Relaxed point defects in BaGa2Sb2 (Pnma)

Each is one defect in a periodic cell, named by the atoms that it adds and removes. Nearby atoms may have rearranged, and its site needn't be the most stable one. Unless it was free, the lattice is the bulk crystal's, which may come from another functional.

One interstitial Fe atom (Ba24FeGa48Sb48, charge +2, atomic moments summing to 3.3 μB), loosely relaxed in r2SCAN+rVV10:
121
Lattice="0 0 -10.2619 0 -13.3111 0 -25.5427 0 0" pbc="T T T"
Sb -1.983 -12.198 -9.997
Ga -20.915 -9.966 -9.951
Sb -11 -9.894 -9.975
Sb -1.98 -7.762 -9.988
Ga -20.915 -5.532 -9.953
Sb -10.958 -5.502 -10.024
Sb -1.977 -3.319 -9.988
Ga -20.914 -1.097 -9.951
Fe -9.691 -12.216 -9.878
Sb -10.969 -1.176 -9.939
Ba -7.339 -9.891 -9.785
Ba -7.46 -5.558 -9.756
Ba -7.321 -1.23 -9.777
Ga -13.623 -5.545 -9.151
Ga -13.667 -9.986 -9.138
Ga -13.683 -1.132 -9.111
Sb -20.803 -12.18 -8.381
Ga -2.007 -9.977 -8.449
Sb -20.789 -7.74 -8.381
Ga -1.985 -5.534 -8.448
Sb -20.79 -3.308 -8.38
Ga -2.002 -1.092 -8.446
Ga -5.487 -12.205 -8.254
Sb -17.138 -9.99 -8.203
Ga -5.454 -7.74 -8.185
Sb -17.113 -5.55 -8.208
Ga -5.445 -3.36 -8.185
Sb -17.132 -1.111 -8.199
Ba -24.546 -12.216 -8.008
Ba -24.536 -7.778 -8.003
Ba -24.534 -3.342 -8.006
Ba -11.917 -12.18 -7.273
Ba -11.774 -7.73 -7.322
Ba -11.781 -3.328 -7.302
Ga -18.282 -12.199 -7.223
Sb -8.134 -12.214 -7.237
Sb -4.361 -9.986 -7.218
Ga -18.261 -7.76 -7.223
Sb -4.314 -5.544 -7.173
Ga -18.262 -3.329 -7.221
Sb -4.357 -1.096 -7.216
Sb -8.026 -7.777 -7.041
Sb -8.023 -3.347 -7.046
Ga -14.817 -9.991 -6.916
Ga -14.78 -5.56 -6.931
Ga -14.821 -1.125 -6.889
Ga -0.89 -9.974 -6.209
Ga -0.87 -5.535 -6.206
Ga -0.888 -1.1 -6.207
Ba -20.267 -9.965 -5.666
Ba -20.257 -5.534 -5.665
Ba -20.269 -1.1 -5.667
Ga -8.171 -10.019 -5.512
Ga -8.113 -5.551 -5.465
Ga -8.174 -1.088 -5.526
Sb -14.836 -12.201 -5.355
Sb -14.785 -7.773 -5.383
Sb -14.794 -3.342 -5.377
Sb -23.763 -10.011 -5.33
Sb -23.748 -5.573 -5.325
Sb -23.762 -1.137 -5.33
Sb -1.78 -7.735 -4.95
Sb -1.78 -3.305 -4.951
Sb -1.783 -12.177 -4.946
Ga -17.462 -12.194 -4.803
Sb -10.778 -9.987 -4.791
Ga -17.418 -7.755 -4.81
Sb -10.741 -5.542 -4.812
Ga -17.425 -3.324 -4.805
Sb -10.78 -1.085 -4.81
Ba -5.28 -12.211 -4.651
Ba -5.289 -7.79 -4.628
Ba -5.285 -3.327 -4.63
Ga -24.651 -12.214 -4.071
Ga -24.656 -7.774 -4.074
Ga -24.654 -3.341 -4.073
Ga -10.732 -7.752 -3.271
Ga -10.739 -3.308 -3.29
Ga -10.793 -12.191 -3.236
Sb -17.529 -9.965 -3.234
Sb -17.525 -5.53 -3.232
Sb -17.529 -1.093 -3.233
Sb -21.189 -12.201 -3.077
Ga -7.289 -9.995 -3.07
Sb -21.189 -7.765 -3.078
Ga -7.242 -5.544 -3.081
Sb -21.19 -3.331 -3.077
Ga -7.293 -1.1 -3.079
Ba -13.772 -5.568 -2.863
Ba -13.775 -9.992 -2.813
Ba -13.787 -1.13 -2.834
Ba -0.985 -9.969 -2.28
Ba -0.992 -5.531 -2.276
Ba -0.985 -1.096 -2.28
Ga -20.059 -9.975 -2.091
Sb -8.373 -7.749 -2.076
Ga -20.057 -5.543 -2.091
Sb -8.382 -3.325 -2.086
Ga -20.06 -1.106 -2.092
Sb -8.428 -12.194 -2.002
Sb -4.711 -9.995 -1.941
Sb -4.713 -5.562 -1.929
Sb -4.717 -1.129 -1.943
Ga -23.533 -12.212 -1.832
Ga -23.535 -7.775 -1.836
Ga -23.536 -3.341 -1.834
Ga -11.87 -3.349 -1.073
Ga -11.913 -12.201 -0.989
Ga -11.853 -7.704 -1.045
Ba -18.057 -12.187 -0.531
Ba -18.043 -7.749 -0.53
Ba -18.049 -3.312 -0.53
Ga -4.599 -12.208 -0.379
Sb -23.54 -9.987 -0.292
Ga -4.598 -7.756 -0.345
Sb -23.542 -5.553 -0.291
Ga -4.595 -3.35 -0.346
Sb -23.54 -1.116 -0.293
Sb -14.519 -3.35 -0.156
Sb -14.539 -12.24 -0.121
Sb -14.512 -7.781 -0.149

One interstitial Fe atom (Ba24FeGa48Sb48, charge +4, atomic moments summing to 2.4 μB), relaxed in r2SCAN+rVV10:
121
Lattice="0 0 -10.2619 0 -13.3111 0 -25.5427 0 0" pbc="T T T"
Sb -1.971 -12.201 -9.988
Ga -20.915 -9.96 -9.972
Sb -10.967 -9.929 -9.958
Sb -1.97 -7.769 -9.98
Ga -20.915 -5.528 -9.974
Sb -10.943 -5.495 -10.019
Sb -1.961 -3.324 -9.98
Ga -20.918 -1.09 -9.972
Sb -10.952 -1.129 -9.943
Ba -7.317 -9.872 -9.761
Ba -7.311 -1.24 -9.76
Fe -9.645 -12.218 -9.74
Ba -7.457 -5.566 -9.735
Ga -13.679 -10.003 -9.119
Ga -13.619 -5.55 -9.149
Ga -13.724 -1.123 -9.107
Sb -20.789 -12.175 -8.405
Ga -1.999 -9.983 -8.444
Sb -20.779 -7.735 -8.403
Ga -1.975 -5.542 -8.448
Sb -20.78 -3.303 -8.404
Ga -1.998 -1.099 -8.446
Ga -5.468 -12.213 -8.237
Sb -17.126 -9.98 -8.224
Ga -5.431 -7.748 -8.158
Sb -17.102 -5.542 -8.234
Ga -5.426 -3.378 -8.165
Sb -17.121 -1.106 -8.221
Ba -24.528 -12.212 -8.008
Ba -24.514 -7.774 -8.003
Ba -24.515 -3.338 -8.007
Ga -18.266 -12.192 -7.252
Ga -18.253 -7.75 -7.254
Ba -11.779 -7.728 -7.326
Ga -18.253 -3.326 -7.252
Ba -11.779 -3.331 -7.307
Ba -11.953 -12.194 -7.234
Sb -8.12 -12.219 -7.211
Sb -4.353 -10 -7.194
Sb -4.354 -1.113 -7.198
Sb -4.297 -5.56 -7.149
Sb -8.016 -7.779 -7.019
Sb -8.014 -3.354 -7.031
Ga -14.829 -9.987 -6.902
Ga -14.785 -5.554 -6.937
Ga -14.838 -1.123 -6.868
Ga -0.88 -9.968 -6.198
Ga -0.86 -5.53 -6.198
Ga -0.881 -1.095 -6.2
Ba -20.271 -9.957 -5.695
Ba -20.261 -5.526 -5.692
Ba -20.275 -1.093 -5.694
Ga -8.197 -10.013 -5.497
Ga -8.193 -1.11 -5.503
Sb -14.854 -12.198 -5.351
Sb -14.786 -7.761 -5.393
Ga -8.145 -5.554 -5.45
Sb -14.791 -3.343 -5.381
Sb -23.762 -10.007 -5.326
Sb -23.748 -5.57 -5.317
Sb -23.763 -1.134 -5.327
Sb -1.793 -12.176 -4.956
Sb -1.793 -7.734 -4.962
Sb -1.793 -3.305 -4.962
Ga -17.479 -12.185 -4.817
Sb -10.794 -9.976 -4.803
Ga -17.419 -7.742 -4.833
Sb -10.763 -5.538 -4.798
Ga -17.426 -3.318 -4.828
Sb -10.794 -1.098 -4.812
Ba -5.267 -12.221 -4.632
Ba -5.282 -7.799 -4.602
Ba -5.279 -3.335 -4.606
Ga -24.658 -12.216 -4.073
Ga -24.663 -7.777 -4.073
Ga -24.663 -3.343 -4.072
Ga -10.808 -12.193 -3.27
Sb -17.538 -9.954 -3.261
Ga -10.742 -7.756 -3.27
Sb -17.535 -5.522 -3.257
Ga -10.737 -3.306 -3.278
Sb -17.54 -1.089 -3.26
Sb -21.196 -12.193 -3.105
Sb -21.198 -7.758 -3.107
Ga -7.256 -5.552 -3.053
Sb -21.198 -3.323 -3.104
Ga -7.304 -10.011 -3.042
Ga -7.301 -1.093 -3.042
Ba -13.794 -5.572 -2.865
Ba -13.8 -9.985 -2.833
Ba -13.809 -1.128 -2.844
Ba -0.991 -9.974 -2.281
Ba -1.001 -5.536 -2.275
Ba -0.99 -1.1 -2.28
Ga -20.067 -9.968 -2.119
Sb -8.388 -7.762 -2.067
Ga -20.066 -5.538 -2.12
Sb -8.387 -3.33 -2.068
Ga -20.07 -1.1 -2.12
Sb -8.478 -12.201 -1.973
Sb -4.723 -10.011 -1.928
Sb -4.723 -5.576 -1.918
Sb -4.719 -1.139 -1.926
Ga -23.532 -12.206 -1.833
Ga -23.534 -7.77 -1.835
Ga -23.534 -3.334 -1.833
Ga -11.871 -3.346 -1.059
Ga -11.883 -12.187 -1.009
Ga -11.833 -7.707 -1.032
Ba -18.057 -12.18 -0.562
Ba -18.039 -7.744 -0.558
Ba -18.052 -3.306 -0.561
Ga -4.579 -12.22 -0.366
Sb -23.544 -9.982 -0.299
Ga -4.579 -7.77 -0.338
Sb -23.547 -5.548 -0.299
Ga -4.569 -3.369 -0.339
Sb -23.546 -1.108 -0.3
Sb -14.511 -3.35 -0.157
Sb -14.527 -12.231 -0.14
Sb -14.488 -7.793 -0.146

One interstitial Fe atom (Ba24FeGa48Sb48, atomic moments summing to 2.1 μB), loosely relaxed in r2SCAN+rVV10:
121
Lattice="0 0 -10.2619 0 -13.3111 0 -25.5427 0 0" pbc="T T T"
Sb -10.991 -9.955 -10.057
Sb -10.995 -5.525 -10.057
Sb -10.988 -1.091 -10.058
Sb -2.028 -12.192 -9.96
Sb -2.014 -7.751 -9.962
Sb -2.015 -3.322 -9.957
Ga -20.891 -9.979 -9.918
Ga -20.898 -5.541 -9.948
Ga -20.886 -1.07 -9.949
Ba -7.482 -9.997 -9.721
Ba -7.48 -5.557 -9.722
Ba -7.481 -1.123 -9.721
Ga -13.662 -9.989 -9.189
Ga -13.671 -5.561 -9.191
Ga -13.659 -1.131 -9.191
Ga -2.018 -9.964 -8.42
Sb -20.822 -7.757 -8.363
Ga -2.015 -5.532 -8.406
Sb -20.813 -3.298 -8.38
Ga -2.022 -1.094 -8.415
Sb -20.847 -12.194 -8.238
Ga -5.507 -12.202 -8.158
Sb -17.138 -9.991 -8.204
Ga -5.498 -7.766 -8.158
Sb -17.145 -5.56 -8.217
Ga -5.498 -3.33 -8.158
Sb -17.131 -1.13 -8.204
Ba -24.575 -12.212 -7.986
Ba -24.558 -7.77 -7.971
Ba -24.561 -3.355 -7.977
Ba -11.783 -12.188 -7.391
Ba -11.79 -7.747 -7.38
Ba -11.785 -3.317 -7.383
Ga -18.254 -12.207 -7.21
Sb -4.365 -9.977 -7.17
Ga -18.275 -7.76 -7.217
Sb -4.364 -5.54 -7.166
Ga -18.276 -3.337 -7.221
Sb -4.369 -1.1 -7.17
Sb -8.038 -12.218 -7.008
Ga -14.792 -10.003 -6.959
Sb -8.033 -7.78 -7.011
Ga -14.804 -5.571 -6.96
Sb -8.033 -3.344 -7.01
Ga -14.785 -1.136 -6.96
Ga -0.901 -9.962 -6.185
Ga -0.896 -5.537 -6.169
Ga -0.9 -1.109 -6.185
Ba -20.235 -9.936 -5.651
Ba -20.274 -5.535 -5.639
Ba -20.232 -1.131 -5.648
Sb -14.773 -12.218 -5.418
Ga -8.128 -9.989 -5.433
Sb -14.795 -7.781 -5.408
Ga -8.125 -5.553 -5.43
Sb -14.792 -3.344 -5.412
Ga -8.127 -1.117 -5.431
Sb -23.762 -10 -5.307
Sb -23.77 -5.568 -5.294
Sb -23.767 -1.14 -5.306
Sb -1.796 -12.171 -4.926
Sb -1.793 -7.73 -4.907
Sb -1.795 -3.302 -4.908
Ga -17.4 -12.2 -4.819
Sb -10.763 -9.975 -4.841
Ga -17.431 -7.762 -4.81
Sb -10.762 -5.539 -4.84
Ga -17.427 -3.328 -4.817
Sb -10.763 -1.104 -4.843
Ba -5.306 -12.213 -4.589
Ba -5.296 -7.779 -4.587
Ba -5.3 -3.339 -4.588
Ga -24.69 -12.206 -4.104
Ga -24.66 -7.771 -4.024
Ga -24.663 -3.328 -4.022
Ga -10.759 -12.188 -3.297
Ga -10.764 -7.749 -3.293
Ga -10.762 -3.314 -3.294
Sb -21.238 -12.213 -3.186
Sb -17.513 -9.984 -3.237
Sb -17.527 -5.533 -3.235
Sb -17.512 -1.091 -3.241
Sb -21.186 -7.79 -3.056
Sb -21.192 -3.324 -3.053
Ga -7.289 -9.983 -3.03
Ga -7.281 -5.547 -3.028
Ga -7.286 -1.111 -3.029
Ba -13.76 -10.008 -2.87
Ba -13.767 -5.571 -2.871
Ba -13.755 -1.133 -2.87
Ba -1.033 -9.952 -2.242
Ba -0.984 -5.526 -2.234
Ba -1.026 -1.095 -2.241
Ga -20.054 -10.023 -2.082
Ga -20.061 -5.549 -2.08
Ga -20.046 -1.079 -2.099
Sb -8.418 -12.194 -2.041
Sb -8.42 -7.756 -2.041
Sb -8.419 -3.321 -2.042
Sb -4.763 -10.001 -1.871
Sb -4.747 -5.563 -1.876
Sb -4.76 -1.125 -1.872
Ga -23.742 -12.207 -1.822
Ga -23.523 -7.791 -1.794
Ga -23.529 -3.332 -1.788
Ga -11.872 -12.198 -1.064
Ga -11.891 -7.759 -1.063
Ga -11.887 -3.327 -1.063
Fe -21.65 -12.137 -0.655
Ba -17.99 -12.195 -0.509
Ba -18.075 -7.762 -0.536
Ba -18.075 -3.311 -0.533
Ga -4.66 -12.208 -0.291
Ga -4.65 -7.769 -0.295
Sb -23.534 -5.556 -0.256
Ga -4.651 -3.335 -0.296
Sb -14.532 -12.236 -0.192
Sb -23.628 -9.987 -0.24
Sb -14.564 -7.799 -0.198
Sb -14.561 -3.362 -0.198
Sb -23.607 -1.106 -0.239

One interstitial Fe atom (Ba24FeGa48Sb48, charge +1, atomic moments summing to 2.8 μB), loosely relaxed in r2SCAN+rVV10:
121
Lattice="0 0 -10.2619 0 -13.3111 0 -25.5427 0 0" pbc="T T T"
Sb -2.023 -12.193 -9.96
Sb -10.987 -9.951 -10.042
Sb -2.011 -7.754 -9.96
Ga -20.905 -5.539 -9.991
Sb -10.993 -5.522 -10.043
Sb -2.011 -3.321 -9.955
Sb -10.985 -1.092 -10.043
Ga -20.892 -9.937 -9.897
Ga -20.892 -1.117 -9.934
Ba -7.484 -9.996 -9.707
Ba -7.483 -5.56 -9.709
Ba -7.481 -1.125 -9.708
Ga -13.65 -9.987 -9.189
Ga -13.661 -5.559 -9.19
Ga -13.647 -1.13 -9.19
Ga -2.038 -9.965 -8.421
Sb -20.817 -7.726 -8.373
Ga -2.023 -5.532 -8.41
Sb -20.809 -3.325 -8.388
Ga -2.037 -1.094 -8.418
Sb -20.826 -12.196 -8.262
Sb -17.137 -9.981 -8.213
Sb -17.125 -5.556 -8.223
Sb -17.127 -1.13 -8.217
Ga -5.502 -12.204 -8.149
Ga -5.493 -7.766 -8.148
Ga -5.491 -3.331 -8.148
Ba -24.629 -12.218 -7.955
Ba -24.573 -7.773 -7.969
Ba -24.564 -3.351 -7.972
Ba -11.775 -12.185 -7.379
Ba -11.777 -7.744 -7.369
Ba -11.773 -3.315 -7.37
Ga -18.239 -12.206 -7.215
Sb -4.369 -9.979 -7.156
Ga -18.263 -7.752 -7.223
Sb -4.36 -5.541 -7.154
Ga -18.261 -3.34 -7.235
Sb -4.369 -1.101 -7.155
Sb -8.033 -12.219 -7
Ga -14.783 -10.003 -6.963
Sb -8.027 -7.781 -6.999
Ga -14.784 -5.568 -6.954
Sb -8.025 -3.346 -6.997
Ga -14.778 -1.133 -6.962
Ga -0.915 -9.959 -6.188
Ga -0.9 -5.536 -6.178
Ga -0.912 -1.115 -6.189
Ba -20.232 -9.922 -5.678
Ba -20.226 -1.16 -5.676
Ba -20.262 -5.53 -5.639
Sb -14.793 -12.216 -5.412
Ga -8.129 -9.991 -5.424
Sb -14.803 -7.784 -5.403
Ga -8.126 -5.554 -5.42
Sb -14.8 -3.339 -5.403
Ga -8.129 -1.117 -5.423
Sb -23.76 -10.001 -5.312
Sb -23.763 -5.569 -5.293
Sb -23.758 -1.142 -5.308
Sb -1.8 -12.174 -4.933
Sb -1.798 -7.728 -4.913
Sb -1.799 -3.306 -4.914
Ga -17.417 -12.196 -4.814
Sb -10.764 -9.975 -4.828
Ga -17.434 -7.762 -4.811
Sb -10.764 -5.539 -4.83
Ga -17.432 -3.324 -4.822
Sb -10.765 -1.101 -4.832
Ba -5.315 -12.213 -4.576
Ba -5.307 -7.778 -4.576
Ba -5.309 -3.342 -4.577
Ga -24.706 -12.207 -4.122
Ga -24.683 -7.772 -4.049
Ga -24.684 -3.329 -4.044
Ga -10.753 -12.187 -3.286
Ga -10.761 -7.749 -3.284
Ga -10.759 -3.312 -3.286
Sb -21.273 -12.222 -3.248
Sb -17.542 -9.984 -3.233
Sb -17.527 -5.53 -3.243
Sb -17.536 -1.085 -3.242
Ga -7.292 -9.983 -3.019
Sb -21.199 -7.799 -3.047
Ga -7.288 -5.548 -3.017
Sb -21.207 -3.321 -3.049
Ga -7.291 -1.112 -3.019
Ba -13.747 -10.006 -2.856
Ba -13.755 -5.569 -2.86
Ba -13.744 -1.13 -2.857
Ba -1.058 -9.956 -2.252
Ba -1.059 -1.095 -2.252
Ba -1.012 -5.527 -2.235
Ga -20.077 -10.039 -2.097
Ga -20.051 -5.549 -2.107
Ga -20.071 -1.066 -2.12
Sb -8.416 -12.195 -2.026
Sb -8.422 -7.758 -2.028
Sb -8.42 -3.322 -2.028
Sb -4.76 -10.001 -1.866
Sb -4.751 -5.564 -1.868
Sb -4.758 -1.127 -1.866
Ga -23.729 -12.212 -1.846
Ga -23.552 -7.768 -1.823
Ga -23.555 -3.351 -1.815
Ga -11.883 -7.757 -1.052
Ga -11.881 -3.326 -1.052
Ga -11.86 -12.196 -1.049
Fe -21.517 -12.129 -0.697
Ba -17.961 -12.194 -0.517
Ba -18.057 -7.747 -0.543
Ba -18.057 -3.314 -0.547
Ga -4.659 -12.209 -0.288
Sb -23.588 -9.99 -0.272
Ga -4.651 -7.772 -0.289
Sb -23.544 -5.556 -0.256
Ga -4.65 -3.337 -0.289
Sb -23.576 -1.109 -0.27
Sb -14.527 -12.234 -0.184
Sb -14.563 -7.797 -0.19
Sb -14.562 -3.361 -0.188

One interstitial Fe atom (Ba24FeGa48Sb48, charge +3, atomic moments summing to 2.9 μB), loosely relaxed in r2SCAN+rVV10:
121
Lattice="0 0 -10.2619 0 -13.3111 0 -25.5427 0 0" pbc="T T T"
Fe -9.733 -12.204 -9.96
Sb -1.985 -12.197 -9.996
Ga -20.916 -9.963 -9.958
Sb -10.987 -9.883 -9.95
Sb -1.981 -7.764 -9.984
Ga -20.915 -5.529 -9.961
Sb -10.945 -5.51 -10.013
Sb -1.977 -3.319 -9.985
Ga -20.915 -1.093 -9.96
Sb -10.959 -1.184 -9.933
Ba -7.308 -9.882 -9.754
Ba -7.301 -1.232 -9.758
Ba -7.459 -5.561 -9.734
Ga -13.685 -9.986 -9.13
Ga -13.617 -5.55 -9.149
Ga -13.7 -1.139 -9.122
Sb -20.784 -12.177 -8.393
Ga -2.004 -9.977 -8.446
Sb -20.78 -7.737 -8.39
Ga -1.979 -5.535 -8.448
Sb -20.779 -3.303 -8.391
Ga -2.001 -1.09 -8.445
Ga -5.48 -12.207 -8.235
Sb -17.124 -9.986 -8.219
Ga -5.449 -7.742 -8.169
Sb -17.108 -5.546 -8.225
Ga -5.443 -3.366 -8.173
Sb -17.125 -1.112 -8.221
Ba -24.545 -12.215 -8.012
Ba -24.533 -7.776 -8.005
Ba -24.53 -3.341 -8.008
Ba -11.907 -12.19 -7.276
Ba -11.768 -7.733 -7.312
Ba -11.77 -3.335 -7.292
Ga -18.261 -12.197 -7.24
Sb -8.128 -12.213 -7.219
Sb -4.357 -9.988 -7.206
Ga -18.252 -7.754 -7.239
Sb -4.307 -5.549 -7.169
Ga -18.253 -3.327 -7.236
Sb -4.355 -1.104 -7.207
Sb -8.026 -7.774 -7.015
Sb -8.024 -3.349 -7.028
Ga -14.824 -9.988 -6.9
Ga -14.787 -5.558 -6.935
Ga -14.833 -1.127 -6.886
Ga -0.888 -9.974 -6.207
Ga -0.866 -5.534 -6.207
Ga -0.888 -1.099 -6.207
Ba -20.266 -9.963 -5.681
Ba -20.253 -5.527 -5.676
Ba -20.266 -1.097 -5.681
Ga -8.189 -10.018 -5.497
Ga -8.189 -1.09 -5.511
Sb -14.832 -12.204 -5.358
Sb -14.78 -7.765 -5.388
Ga -8.127 -5.547 -5.442
Sb -14.789 -3.343 -5.384
Sb -23.764 -10.012 -5.33
Sb -23.75 -5.573 -5.324
Sb -23.765 -1.136 -5.331
Sb -1.775 -7.735 -4.954
Sb -1.779 -3.305 -4.955
Sb -1.782 -12.176 -4.948
Ga -17.458 -12.187 -4.814
Sb -10.789 -9.99 -4.786
Ga -17.413 -7.746 -4.824
Sb -10.753 -5.545 -4.789
Ga -17.423 -3.319 -4.818
Sb -10.787 -1.084 -4.788
Ba -5.273 -12.217 -4.646
Ba -5.274 -7.786 -4.618
Ba -5.275 -3.341 -4.622
Ga -24.649 -12.214 -4.07
Ga -24.652 -7.774 -4.073
Ga -24.652 -3.341 -4.073
Sb -17.534 -9.958 -3.251
Ga -10.736 -7.761 -3.265
Ga -10.738 -3.308 -3.273
Sb -17.536 -1.089 -3.25
Ga -10.804 -12.189 -3.225
Sb -17.529 -5.525 -3.246
Sb -21.192 -12.199 -3.091
Ga -7.282 -9.979 -3.064
Sb -21.192 -7.764 -3.092
Ga -7.252 -5.552 -3.054
Sb -21.194 -3.328 -3.092
Ga -7.28 -1.123 -3.074
Ba -13.795 -5.572 -2.866
Ba -13.802 -9.987 -2.827
Ba -13.808 -1.134 -2.837
Ba -0.981 -9.968 -2.279
Ba -0.994 -5.532 -2.274
Ba -0.981 -1.096 -2.278
Ga -20.063 -9.975 -2.105
Sb -8.387 -7.76 -2.053
Ga -20.062 -5.542 -2.107
Sb -8.387 -3.327 -2.06
Ga -20.065 -1.106 -2.108
Sb -8.411 -12.203 -2.027
Sb -4.718 -10.001 -1.931
Sb -4.724 -5.567 -1.916
Sb -4.717 -1.132 -1.933
Ga -23.531 -12.211 -1.832
Ga -23.531 -7.773 -1.836
Ga -23.533 -3.339 -1.835
Ga -11.881 -3.365 -1.062
Ga -11.947 -12.195 -0.986
Ga -11.869 -7.695 -1.046
Ba -18.055 -12.185 -0.554
Ba -18.05 -3.311 -0.551
Ba -18.041 -7.747 -0.55
Ga -4.599 -12.213 -0.366
Sb -23.539 -9.984 -0.293
Ga -4.592 -7.76 -0.339
Sb -23.541 -5.55 -0.293
Ga -4.589 -3.353 -0.341
Sb -23.54 -1.114 -0.294
Sb -14.512 -7.779 -0.151
Sb -14.523 -3.359 -0.161
Sb -14.545 -12.234 -0.123

One interstitial Co atom (Ba24CoGa48Sb48, charge +3, atomic moments summing to 2.9 μB), loosely relaxed in r2SCAN+rVV10:
121
Lattice="0 0 -10.2619 0 -13.3111 0 -25.5427 0 0" pbc="T T T"
Sb -1.976 -12.198 -9.988
Ga -20.913 -9.964 -9.97
Sb -10.974 -9.956 -9.966
Sb -1.972 -7.761 -9.978
Ga -20.911 -5.53 -9.972
Sb -10.951 -5.519 -10.025
Sb -1.968 -3.322 -9.98
Ga -20.913 -1.095 -9.97
Sb -10.972 -1.099 -9.97
Co -9.658 -12.192 -9.761
Ba -7.344 -9.914 -9.755
Ba -7.362 -1.201 -9.753
Ba -7.464 -5.562 -9.736
Ga -13.619 -5.552 -9.153
Ga -13.679 -10 -9.12
Ga -13.68 -1.112 -9.108
Sb -20.796 -12.178 -8.397
Ga -1.998 -9.978 -8.442
Sb -20.786 -7.738 -8.396
Ga -1.983 -5.536 -8.439
Sb -20.786 -3.307 -8.396
Ga -1.999 -1.096 -8.442
Ga -5.478 -12.21 -8.23
Sb -17.124 -9.985 -8.213
Ga -5.447 -7.745 -8.166
Sb -17.102 -5.545 -8.226
Ga -5.448 -3.36 -8.172
Sb -17.126 -1.109 -8.212
Ba -24.532 -12.212 -8.008
Ba -24.522 -7.774 -8.007
Ba -24.522 -3.338 -8.007
Ba -11.905 -12.185 -7.253
Ba -11.78 -7.742 -7.332
Ba -11.773 -3.325 -7.328
Ga -18.274 -12.196 -7.244
Sb -8.133 -12.214 -7.227
Sb -4.352 -9.992 -7.199
Ga -18.257 -7.754 -7.248
Sb -4.314 -5.547 -7.155
Ga -18.258 -3.327 -7.245
Sb -4.354 -1.107 -7.199
Sb -8.018 -7.786 -7.019
Sb -8.018 -3.346 -7.027
Ga -14.82 -9.991 -6.899
Ga -14.78 -5.555 -6.937
Ga -14.824 -1.124 -6.893
Ga -0.88 -9.969 -6.2
Ga -0.862 -5.533 -6.197
Ga -0.882 -1.097 -6.2
Ba -20.269 -9.962 -5.687
Ba -20.26 -5.532 -5.684
Ba -20.27 -1.097 -5.686
Ga -8.184 -10.024 -5.493
Ga -8.134 -5.556 -5.45
Ga -8.18 -1.087 -5.509
Sb -14.843 -12.207 -5.356
Sb -14.787 -7.764 -5.39
Sb -14.789 -3.341 -5.386
Sb -23.758 -10.008 -5.327
Sb -23.745 -5.571 -5.32
Sb -23.758 -1.133 -5.328
Sb -1.791 -12.174 -4.953
Sb -1.79 -7.734 -4.956
Sb -1.791 -3.303 -4.956
Ga -17.469 -12.188 -4.816
Sb -10.789 -9.98 -4.809
Ga -17.421 -7.746 -4.829
Sb -10.759 -5.543 -4.809
Ga -17.423 -3.319 -4.825
Sb -10.786 -1.101 -4.813
Ba -5.273 -12.216 -4.637
Ba -5.289 -7.799 -4.605
Ba -5.287 -3.325 -4.606
Ga -24.658 -12.212 -4.076
Ga -24.662 -7.774 -4.077
Ga -24.662 -3.339 -4.077
Ga -10.795 -12.192 -3.27
Sb -17.535 -9.958 -3.255
Ga -10.738 -7.759 -3.277
Sb -17.527 -5.526 -3.251
Ga -10.739 -3.315 -3.28
Sb -17.532 -1.09 -3.253
Sb -21.192 -12.199 -3.101
Sb -21.194 -7.76 -3.1
Ga -7.253 -5.551 -3.055
Sb -21.193 -3.327 -3.1
Ga -7.305 -10.016 -3.039
Ga -7.307 -1.083 -3.048
Ba -13.775 -5.562 -2.857
Ba -13.794 -9.988 -2.838
Ba -13.788 -1.129 -2.842
Ba -0.991 -9.97 -2.277
Ba -0.996 -5.534 -2.274
Ba -0.993 -1.099 -2.278
Ga -20.063 -9.973 -2.115
Sb -8.387 -7.762 -2.063
Ga -20.058 -5.54 -2.113
Sb -8.384 -3.327 -2.071
Ga -20.062 -1.105 -2.114
Sb -8.481 -12.198 -1.96
Sb -4.721 -10.008 -1.931
Sb -4.719 -5.571 -1.917
Sb -4.73 -1.132 -1.925
Ga -23.532 -12.21 -1.837
Ga -23.535 -7.772 -1.839
Ga -23.534 -3.337 -1.84
Ga -11.85 -3.341 -1.051
Ga -11.903 -12.194 -1.03
Ga -11.842 -7.734 -1.045
Ba -18.057 -12.185 -0.551
Ba -18.042 -3.311 -0.55
Ba -18.04 -7.751 -0.549
Ga -4.592 -12.215 -0.359
Sb -23.542 -9.986 -0.299
Ga -4.586 -7.769 -0.336
Sb -23.543 -5.549 -0.299
Ga -4.582 -3.358 -0.334
Sb -23.543 -1.114 -0.3
Sb -14.497 -7.795 -0.152
Sb -14.501 -3.341 -0.153
Sb -14.535 -12.231 -0.139
